Relaxed structures: Cmcm Ta3N5(001) on Pmc21 ScAlN2(100) [wurtzite (11-20)]

3 cells of Ta3N5(001) on 2 of ScAlN2(100), with [310] along [01-1]; the film is strained by +1.8% and −3.6% in the plane and +0.7% along its normal. The learned potential PET-MAD placed the film on the substrate, for up to three pairs of terminations. DFT then relaxed up to 6 Å on each side of the interface, with the rest of the substrate held and the rest of the film rigid, and the same atoms of each slab alone.

The strained slab of Cmcm Ta3N5(001) alone (75 N and 45 Ta atoms), relaxed in r2SCAN+rVV10:
120
Lattice="4.9339 5.9155 0 -4.9339 5.9155 0 0 0 38.4" pbc="T T F"
N 1.348 3.187 6.939
N -3.586 5.158 6.939
N 1.348 7.13 6.939
Ta 1.826 5.159 7.127
Ta -3.107 7.131 7.127
Ta 1.826 9.102 7.127
N -1.352 3.188 7.576
N 3.582 5.16 7.576
N -1.352 7.132 7.576
N 0.862 1.215 8.834
Ta 0.158 3.186 8.764
N 0.862 5.158 8.834
Ta 0.158 7.13 8.764
N 0.862 9.102 8.834
Ta 0.158 11.073 8.764
N -1.236 3.177 10.235
N 3.698 5.149 10.235
N -1.236 7.121 10.235
N 1.379 3.187 10.658
N -3.555 5.159 10.658
N 1.379 7.13 10.658
Ta 1.872 5.16 10.853
Ta -3.062 7.132 10.853
Ta 1.872 9.104 10.853
Ta -0.351 3.177 12.071
Ta -0.351 7.12 12.071
Ta -0.351 11.064 12.071
N 0.155 1.211 12.209
N 0.155 5.155 12.209
N 0.155 9.098 12.209
N -2.167 3.21 12.682
N 2.767 5.182 12.682
N -2.167 7.154 12.682
N 0.645 3.185 14.031
Ta 1.266 5.14 14.031
N -4.289 5.156 14.031
Ta -3.668 7.112 14.031
N 0.645 7.128 14.031
Ta 1.266 9.084 14.031
N -2.167 3.214 15.381
N 2.767 5.186 15.381
N -2.167 7.158 15.381
N 0.152 1.212 15.849
N 0.152 5.156 15.849
N 0.152 9.1 15.849
Ta -0.351 3.181 15.984
Ta -0.351 7.125 15.984
Ta -0.351 11.069 15.984
Ta 1.891 5.157 17.247
Ta -3.043 7.129 17.247
Ta 1.891 9.101 17.247
N 1.387 3.19 17.38
N -3.547 5.162 17.38
N 1.387 7.133 17.38
N -1.224 3.167 17.851
N 3.71 5.138 17.851
N -1.224 7.11 17.851
N 0.899 1.221 19.201
Ta 0.275 3.208 19.198
N 0.899 5.165 19.201
Ta 0.275 7.152 19.198
N 0.899 9.108 19.201
Ta 0.275 11.095 19.198
N -1.225 3.16 20.55
N 3.709 5.132 20.55
N -1.225 7.104 20.55
N 1.383 3.19 21.023
N -3.55 5.162 21.023
N 1.383 7.134 21.023
Ta 1.891 5.164 21.158
Ta -3.043 7.136 21.158
Ta 1.891 9.107 21.158
Ta -0.351 3.177 22.413
Ta -0.351 7.12 22.413
Ta -0.351 11.064 22.413
N 0.155 1.211 22.551
N 0.155 5.155 22.551
N 0.155 9.098 22.551
N -2.167 3.21 23.024
N 2.767 5.182 23.024
N -2.167 7.154 23.024
N 0.645 3.185 24.374
Ta 1.266 5.14 24.374
N -4.289 5.156 24.374
Ta -3.668 7.112 24.374
N 0.645 7.128 24.374
Ta 1.266 9.084 24.374
N -2.167 3.214 25.723
N 2.767 5.186 25.723
N -2.167 7.158 25.723
N 0.152 1.212 26.191
N 0.152 5.156 26.191
N 0.152 9.1 26.191
Ta -0.351 3.181 26.326
Ta -0.351 7.125 26.326
Ta -0.351 11.069 26.326
Ta 1.886 5.159 27.568
Ta -3.048 7.131 27.568
Ta 1.886 9.103 27.568
N 1.367 3.19 27.747
N -3.567 5.162 27.747
N 1.367 7.134 27.747
N -1.232 3.18 28.168
N 3.701 5.152 28.168
N -1.232 7.124 28.168
N 0.843 1.218 29.563
N 0.843 5.162 29.563
N 0.843 9.106 29.563
Ta 0.173 3.187 29.659
Ta 0.173 7.13 29.659
Ta 0.173 11.074 29.659
N -1.374 3.193 30.79
N 3.559 5.165 30.79
N -1.374 7.136 30.79
Ta 1.817 5.161 31.268
Ta -3.117 7.132 31.268
Ta 1.817 9.104 31.268
N 1.34 3.187 31.506
N -3.594 5.159 31.506
N 1.34 7.13 31.506

The interface (24 Al, 123 N, 24 Sc and 45 Ta atoms), relaxed in r2SCAN+rVV10:
216
Lattice="4.9339 5.9155 0 -4.9339 5.9155 0 0 0 57.6" pbc="T T F"
Sc -0.033 4.91 6.54
Sc -2.5 6.927 6.539
Sc 2.434 6.927 6.539
Sc -0.033 10.825 6.54
N -0.392 0.983 6.674
N -2.856 4.938 6.674
N 2.078 4.938 6.674
N -0.392 6.899 6.674
Al 0.052 1.985 8.219
N -0.512 3.794 8.177
Al -2.413 3.933 8.218
Al 2.521 3.933 8.218
Al 0.052 7.901 8.219
N -2.982 8.04 8.176
N 1.951 8.04 8.176
N -0.512 9.71 8.177
N -0.313 1.086 9.905
N -2.78 4.832 9.906
N 2.154 4.832 9.906
Sc -0.01 4.878 9.881
Sc -2.48 6.955 9.879
N -0.313 7.002 9.905
Sc 2.454 6.955 9.879
Sc -0.01 10.793 9.881
Al 0.092 2.013 11.543
N -0.497 3.784 11.543
Al -2.375 3.903 11.543
Al 2.559 3.903 11.543
Al 0.092 7.928 11.543
N -2.964 8.047 11.543
N 1.97 8.047 11.543
N -0.497 9.7 11.543
N -0.308 1.085 13.204
N -2.775 4.83 13.204
N 2.159 4.83 13.204
Sc -0.003 4.878 13.204
Sc -2.47 6.953 13.204
N -0.308 7.001 13.204
Sc 2.464 6.953 13.204
Sc -0.003 10.793 13.204
Al 0.092 2.013 14.865
N -0.497 3.784 14.865
Al -2.375 3.903 14.865
Al 2.559 3.903 14.865
Al 0.092 7.928 14.865
N -2.964 8.047 14.865
N 1.97 8.047 14.865
N -0.497 9.7 14.865
N -0.308 1.085 16.526
N -2.775 4.83 16.526
N 2.159 4.83 16.526
Sc -0.003 4.878 16.526
Sc -2.47 6.953 16.526
N -0.308 7.001 16.526
Sc 2.464 6.953 16.526
Sc -0.003 10.793 16.526
Al 0.092 2.013 18.186
N -0.497 3.784 18.186
Al -2.375 3.903 18.186
Al 2.559 3.903 18.186
Al 0.092 7.928 18.186
N -2.964 8.047 18.186
N 1.97 8.047 18.186
N -0.497 9.7 18.186
N -0.308 1.085 19.847
N -2.775 4.83 19.847
N 2.159 4.83 19.847
Sc -0.003 4.878 19.847
Sc -2.47 6.953 19.847
N -0.308 7.001 19.847
Sc 2.464 6.953 19.847
Sc -0.003 10.793 19.847
Al 0.127 2.041 21.454
N -0.483 3.806 21.549
Al -2.353 3.864 21.508
Al 2.55 3.93 21.51
Al 0.057 7.917 21.532
N 1.952 8.028 21.514
N -2.948 8.072 21.452
N -0.494 9.712 21.527
N -0.144 1 23.065
N 2.043 4.926 23.068
Sc -2.534 6.926 23.087
Sc 2.548 6.907 23.12
N -0.493 7.036 23.163
Sc 0.144 10.74 23.174
N -2.672 4.696 23.29
Sc -0.131 4.896 23.296
Al 0.358 1.875 24.643
N -2.724 8.326 24.618
Al -2.342 3.502 24.845
Al 2.547 4.269 24.754
N 1.795 7.71 24.768
Al -0.822 8.111 24.84
N -0.471 3.519 24.888
N -0.514 10.031 24.948
N 1.706 5.145 26.311
N 0.359 1.207 26.401
Ta 1.223 7.15 26.528
N -0.713 7.316 26.618
N 1.805 9.432 26.567
Ta 0.469 11.019 26.605
Ta 0.545 3.463 26.752
N -0.703 4.345 27.682
N -0.771 10.315 27.685
Ta -2.073 7.255 28.24
N 1.884 3.135 28.337
Ta -2.327 3.566 28.396
N -3.078 5.497 28.376
N 2.05 7.242 28.358
Ta 2.618 5.192 28.458
N -0.825 7.246 29.674
N -0.912 3.053 29.841
N 4.022 5.587 29.846
N 1.428 5.246 30.17
N 1.409 9.29 30.152
N -3.398 7.278 30.274
Ta 0.927 3.243 30.366
Ta -3.993 5.394 30.367
Ta 1.026 7.291 30.354
Ta -1.754 3.316 31.615
Ta 3.18 5.288 31.615
Ta -1.754 7.26 31.615
N 2.674 3.322 31.754
N -2.26 5.294 31.754
N 2.674 7.266 31.754
N 0.062 3.349 32.226
N 0.062 7.293 32.226
N 0.062 11.237 32.226
N -2.75 3.324 33.576
Ta 1.563 3.308 33.576
Ta -3.371 5.279 33.576
N 2.184 5.296 33.576
N -2.75 7.268 33.576
Ta 1.563 7.251 33.576
N 0.062 3.353 34.926
N 0.062 7.297 34.926
N 0.062 11.241 34.926
N 2.677 3.324 35.393
N -2.257 5.295 35.393
N 2.677 7.267 35.393
Ta -1.754 3.321 35.528
Ta 3.18 5.292 35.528
Ta -1.754 7.264 35.528
Ta 0.938 3.325 36.791
Ta -3.996 5.297 36.791
Ta 0.938 7.269 36.791
N 1.442 5.301 36.924
N -3.492 7.273 36.924
N 1.442 9.245 36.924
N -0.881 3.306 37.395
N 4.053 5.278 37.395
N -0.881 7.25 37.395
Ta -2.38 3.347 38.742
N 1.93 3.332 38.746
N -3.004 5.304 38.746
Ta 2.554 5.319 38.742
Ta -2.38 7.291 38.742
N 1.93 7.276 38.746
N -0.88 3.3 40.095
N 4.054 5.271 40.095
N -0.88 7.243 40.095
N 1.446 5.302 40.568
N -3.488 7.273 40.568
N 1.446 9.245 40.568
Ta 0.938 3.331 40.703
Ta -3.996 5.303 40.703
Ta 0.938 7.275 40.703
Ta -1.754 3.316 41.958
Ta 3.18 5.288 41.958
Ta -1.754 7.26 41.958
N 2.674 3.322 42.096
N -2.26 5.294 42.096
N 2.674 7.266 42.096
N 0.062 3.349 42.569
N 0.062 7.293 42.569
N 0.062 11.237 42.569
N -2.75 3.324 43.918
Ta 1.563 3.308 43.919
Ta -3.371 5.279 43.919
N 2.184 5.296 43.918
N -2.75 7.268 43.918
Ta 1.563 7.251 43.919
N 0.062 3.353 45.268
N 0.062 7.297 45.268
N 0.062 11.241 45.268
N 2.677 3.324 45.736
N -2.257 5.295 45.736
N 2.677 7.267 45.736
Ta -1.754 3.321 45.871
Ta 3.18 5.292 45.871
Ta -1.754 7.264 45.871
Ta 0.943 3.327 47.113
Ta -3.991 5.298 47.113
Ta 0.943 7.27 47.113
N 1.462 5.302 47.292
N -3.472 7.274 47.292
N 1.462 9.245 47.292
N -0.872 3.32 47.713
N 4.061 5.292 47.713
N -0.872 7.263 47.713
N 1.986 3.33 49.108
N -2.948 5.302 49.108
N 1.986 7.273 49.108
Ta -2.278 3.326 49.204
Ta 2.656 5.298 49.204
Ta -2.278 7.27 49.204
N -0.73 3.332 50.334
N 4.203 5.304 50.334
N -0.73 7.276 50.334
Ta 1.012 3.328 50.813
Ta -3.922 5.3 50.813
Ta 1.012 7.272 50.813
N 1.489 5.298 51.051
N -3.445 7.27 51.051
N 1.489 9.242 51.051
